Relaxed crystal structures

CuGaO2 (R-3m), relaxed in r2SCAN+rVV10:
{"group": "R-3m", "cell": {"a": 2.954, "c": 17.128}, "sites": [["Cu", "3a", 0, 0, 0], ["Ga", "3b", 0, 0, 0.5], ["O", "6c", 0, 0, 0.1078]]}

Ga2AsP (Pmc21), relaxed in r2SCAN+rVV10:
{"group": "Pmc2_1", "cell": {"a": 3.902, "b": 6.765, "c": 6.439}, "sites": [["Ga", "2a", 0, 0.3398, 0.006], ["Ga", "2b", 0.5, 0.8258, 0.9937], ["P", "2a", 0, 0.3358, 0.3737], ["As", "2b", 0.5, 0.8323, 0.3734]]}

Ga12SbP11 (Cm), relaxed in r2SCAN+rVV10:
{"group": "Cm", "cell": {"a": 20.107, "b": 3.868, "c": 12.774, "beta": 90}, "sites": [["Ga", "2a", 0.1111, 0, 0], ["Ga", "2a", 0.4442, 0, 0.983], ["Ga", "2a", 0.7783, 0, -0.0004], ["Ga", "2a", 0.1124, 0, 0.5017], ["Ga", "2a", 0.445, 0, 0.5001], ["Ga", "2a", 0.7761, 0, 0.5019], ["Ga", "2a", 0.2221, 0, 0.2492], ["Ga", "2a", 0.5634, 0, 0.2555], ["Ga", "2a", 0.8802, 0, 0.261], ["Ga", "2a", 0.2223, 0, 0.7517], ["Ga", "2a", 0.5567, 0, 0.7481], ["Ga", "2a", 0.888, 0, 0.7437], ["P", "2a", 0.1136, 0, 0.1869], ["Sb", "2a", 0.4444, 0, 0.1845], ["P", "2a", 0.775, 0, 0.1865], ["P", "2a", 0.112, 0, 0.687], ["P", "2a", 0.4454, 0, 0.6854], ["P", "2a", 0.7763, 0, 0.6869], ["P", "2a", 0.2224, 0, 0.436], ["P", "2a", 0.557, 0, 0.44], ["P", "2a", 0.8874, 0, 0.4435], ["P", "2a", 0.2223, 0, 0.9378], ["P", "2a", 0.557, 0, 0.9336], ["P", "2a", 0.8874, 0, 0.9279]]}

Ga12SbAs4P7 (Cm), relaxed in r2SCAN+rVV10:
{"group": "Cm", "cell": {"a": 20.355, "b": 3.916, "c": 12.935, "beta": 90.02}, "sites": [["Ga", "2a", 0.1111, 0, 0], ["Ga", "2a", 0.4475, 0, 0.9827], ["Ga", "2a", 0.7853, 0, 0.9992], ["Ga", "2a", 0.1129, 0, 0.4954], ["Ga", "2a", 0.4485, 0, 0.4983], ["Ga", "2a", 0.7823, 0, 0.4957], ["Ga", "2a", 0.2256, 0, 0.2389], ["Ga", "2a", 0.566, 0, 0.2526], ["Ga", "2a", 0.8845, 0, 0.2593], ["Ga", "2a", 0.2257, 0, 0.7495], ["Ga", "2a", 0.5571, 0, 0.7497], ["Ga", "2a", 0.8944, 0, 0.7437], ["P", "2a", 0.116, 0, 0.1847], ["Sb", "2a", 0.4474, 0, 0.1828], ["P", "2a", 0.7801, 0, 0.1833], ["As", "2a", 0.1137, 0, 0.6845], ["P", "2a", 0.4487, 0, 0.6834], ["As", "2a", 0.7815, 0, 0.6835], ["As", "2a", 0.2256, 0, 0.429], ["P", "2a", 0.5589, 0, 0.4356], ["P", "2a", 0.8926, 0, 0.4406], ["As", "2a", 0.2254, 0, 0.9381], ["P", "2a", 0.5588, 0, 0.9335], ["P", "2a", 0.8928, 0, 0.9266]]}

Ga10SbP9 (Cm), relaxed in r2SCAN+rVV10:
{"group": "Cm", "cell": {"a": 14.45, "b": 3.876, "c": 14.879, "beta": 92.16}, "sites": [["Ga", "2a", 0.0667, 0, 0.8667], ["Ga", "2a", 0.2524, 0, 0.456], ["Ga", "2a", 0.464, 0, 0.062], ["Ga", "2a", 0.6664, 0, 0.6633], ["Ga", "2a", 0.8633, 0, 0.2611], ["Ga", "2a", 0.33, 0, 0.8338], ["Ga", "2a", 0.5347, 0, 0.4195], ["Ga", "2a", 0.7319, 0, 0.0305], ["Ga", "2a", 0.9357, 0, 0.6464], ["Ga", "2a", 0.1307, 0, 0.2236], ["P", "2a", 0.2145, 0, 0.9413], ["Sb", "2a", 0.4115, 0, 0.5384], ["P", "2a", 0.6134, 0, 0.1345], ["P", "2a", 0.813, 0, 0.7441], ["P", "2a", 0.0148, 0, 0.3302], ["P", "2a", 0.4812, 0, 0.9045], ["P", "2a", 0.6758, 0, 0.5024], ["P", "2a", 0.8808, 0, 0.1035], ["P", "2a", 0.0866, 0, 0.7099], ["P", "2a", 0.2782, 0, 0.3002]]}

Ga12SbAs2P9 (Cm), relaxed in r2SCAN+rVV10:
{"group": "Cm", "cell": {"a": 20.235, "b": 3.892, "c": 12.857, "beta": 90.03}, "sites": [["Ga", "2a", 0.1111, 0, 0], ["Ga", "2a", 0.4472, 0, 0.9917], ["Ga", "2a", 0.7756, 0, 1.0079], ["Ga", "2a", 0.1124, 0, 0.5083], ["Ga", "2a", 0.4446, 0, 0.5048], ["Ga", "2a", 0.7761, 0, 0.5078], ["Ga", "2a", 0.2239, 0, 0.2578], ["Ga", "2a", 0.5611, 0, 0.2658], ["Ga", "2a", 0.8801, 0, 0.2663], ["Ga", "2a", 0.2227, 0, 0.757], ["Ga", "2a", 0.5563, 0, 0.7518], ["Ga", "2a", 0.8881, 0, 0.7451], ["As", "2a", 0.1131, 0, 0.1916], ["Sb", "2a", 0.444, 0, 0.192], ["P", "2a", 0.775, 0, 0.194], ["P", "2a", 0.1123, 0, 0.6928], ["P", "2a", 0.4452, 0, 0.6889], ["P", "2a", 0.7762, 0, 0.6919], ["P", "2a", 0.2225, 0, 0.4433], ["P", "2a", 0.5569, 0, 0.4484], ["P", "2a", 0.8871, 0, 0.4485], ["P", "2a", 0.222, 0, 0.9428], ["P", "2a", 0.5576, 0, 0.9363], ["As", "2a", 0.8873, 0, 0.934]]}

Ga12SbAs2P9 (I222), relaxed in r2SCAN+rVV10:
{"group": "I222", "cell": {"a": 5.528, "b": 11.031, "c": 16.584}, "sites": [["Sb", "2a", 0, 0, 0], ["As", "4i", 0, 0, 0.3344], ["P", "2d", 0, 0.5, 0], ["P", "4j", 0, 0.5, 0.3315], ["P", "4h", 0.5, 0.2546, 0], ["P", "8k", 0.0015, 0.2522, 0.1681], ["Ga", "8k", 0.269, 0.1341, 0.0893], ["Ga", "8k", 0.2591, 0.126, 0.4188], ["Ga", "8k", 0.2521, 0.1256, 0.7519]]}

Ga12SbAs2P9 (P31m), relaxed in r2SCAN+rVV10:
{"group": "P31m", "cell": {"a": 6.743, "c": 12.85}, "sites": [["Ga", "1a", 0, 0, 0.987], ["Ga", "2b", "1/3", "2/3", -0.0019], ["Sb", "1a", 0, 0, 0.1865], ["P", "2b", "1/3", "2/3", 0.1849], ["Ga", "3c", 0.3591, 0, 0.2527], ["P", "3c", 0.3369, 0, 0.4365], ["Ga", "1a", 0, 0, 0.4961], ["Ga", "2b", "1/3", "2/3", 0.497], ["P", "1a", 0, 0, 0.6841], ["As", "2b", "1/3", "2/3", 0.6858], ["Ga", "3c", 0.3262, 0, 0.7503], ["P", "3c", 0.3352, 0, 0.9343]]}
